Relaxed point defects in Cu2MgSnSe4 (I-4)

Each is one defect in a periodic cell, named by the atoms that it adds and removes. Nearby atoms may have rearranged, and its site needn't be the most stable one. Unless it was free, the lattice is the bulk crystal's, which may come from another functional.

Sn in place of one Mg atom (Cu32Mg15Se64Sn17, charge +2), relaxed in r2SCAN:
128
Lattice="11.508 11.508 0 -11.508 11.508 0 0 11.508 11.5976" pbc="T T T"
Cu 0.001 5.74 0.012
Cu -5.748 5.752 0
Mg -2.883 8.641 0.017
Mg 2.885 8.636 0.015
Cu 0.002 11.508 0.014
Mg -2.895 14.397 0.017
Mg 2.873 14.39 0.016
Cu -5.75 17.262 0
Cu 0.008 17.275 0.013
Se -1.303 4.297 1.443
Se -4.44 7.182 1.442
Se 1.311 7.188 1.443
Se -7.029 10.05 1.418
Se -1.297 10.065 1.432
Se 4.459 10.071 1.435
Se -4.447 12.944 1.446
Se 1.307 12.95 1.441
Se -10.208 12.951 1.434
Se 7.045 12.96 1.433
Se -7.046 15.814 1.429
Se -1.298 15.826 1.433
Se 4.454 15.833 1.43
Se -4.449 18.709 1.44
Se -1.285 21.574 1.425
Se 1.32 18.715 1.451
Sn 8.566 11.433 2.843
Sn -8.563 11.557 2.833
Cu -5.735 8.623 2.899
Cu 0.004 8.629 2.901
Cu 5.738 8.618 2.904
Sn -2.872 11.499 2.898
Sn 2.868 11.487 2.895
Cu -11.483 14.401 2.906
Cu -5.741 14.391 2.905
Cu -0.004 14.38 2.899
Cu 5.736 14.384 2.896
Sn -8.62 17.248 2.888
Sn -2.891 17.247 2.885
Sn 2.871 17.242 2.906
Sn 8.637 17.252 2.907
Cu -0.024 20.119 2.899
Se 4.298 13.08 4.345
Se 4.311 18.841 4.346
Se 1.467 21.406 4.331
Se -1.465 24.626 4.339
Se -1.445 7.336 4.356
Se -4.313 9.935 4.365
Se 1.426 9.935 4.372
Se -7.179 13.085 4.365
Se -1.443 13.081 4.353
Se -10.072 15.708 4.38
Se -4.315 15.695 4.375
Se 1.43 15.68 4.372
Se 7.185 15.679 4.36
Se -7.207 18.829 4.359
Se -1.449 18.815 4.36
Se -4.346 21.438 4.384
Mg 0.007 5.791 5.797
Cu -2.869 8.635 5.803
Cu 2.874 8.63 5.796
Mg -5.725 11.506 5.802
Mg -0.004 11.516 5.799
Mg 5.717 11.525 5.797
Cu -8.612 14.396 5.788
Cu -2.865 14.383 5.796
Cu 2.88 14.379 5.799
Cu 8.622 14.403 5.815
Mg -0.015 17.24 5.795
Mg -5.759 17.266 5.792
Mg 5.754 17.268 5.805
Cu -2.887 20.124 5.785
Cu 2.9 20.126 5.813
Sn -0.006 23.006 5.801
Se -1.567 10.074 7.24
Se -4.161 12.946 7.229
Se 1.582 12.944 7.228
Se -1.567 15.817 7.245
Se 4.189 15.82 7.235
Se -9.927 18.706 7.236
Se -4.168 18.696 7.238
Se 1.584 18.681 7.213
Se 7.331 18.706 7.226
Se -7.333 21.578 7.237
Se 4.208 21.577 7.231
Se -4.197 24.456 7.219
Se -1.573 27.357 7.231
Se -7.328 15.823 7.25
Se -1.615 21.551 7.278
Se 1.611 24.48 7.252
Cu 2.875 11.508 8.697
Sn 0.004 14.365 8.696
Cu -2.884 17.239 8.702
Cu 2.883 17.248 8.695
Cu -8.626 17.274 8.703
Cu 8.622 17.274 8.699
Sn -5.765 20.126 8.683
Sn 5.755 20.113 8.709
Sn 11.5 20.129 8.695
Cu -2.914 23.039 8.703
Cu 2.9 22.986 8.698
Cu 8.633 23.009 8.701
Sn -5.758 25.894 8.705
Sn 5.757 25.87 8.691
Sn 0.058 20.054 8.761
Sn -0.065 25.942 8.755
Se 1.427 15.96 10.147
Se -10.073 21.71 10.148
Se -4.318 21.7 10.144
Se -1.447 12.812 10.169
Se -4.333 15.951 10.154
Se -1.469 18.543 10.184
Se -7.19 18.568 10.171
Se 4.298 18.563 10.171
Se 1.431 21.722 10.156
Se 7.184 21.709 10.152
Se -7.196 24.321 10.165
Se -1.456 24.308 10.176
Se 4.292 24.329 10.162
Se -4.317 27.47 10.154
Se 1.443 27.485 10.162
Se -1.442 30.072 10.166
Cu 0.006 11.505 11.58
Mg -2.878 14.389 11.584
Mg 2.877 14.406 11.58
Mg -8.639 20.144 11.58
Mg 8.625 20.132 11.583
Cu -5.739 23.013 11.588
Cu 5.748 23.014 11.587
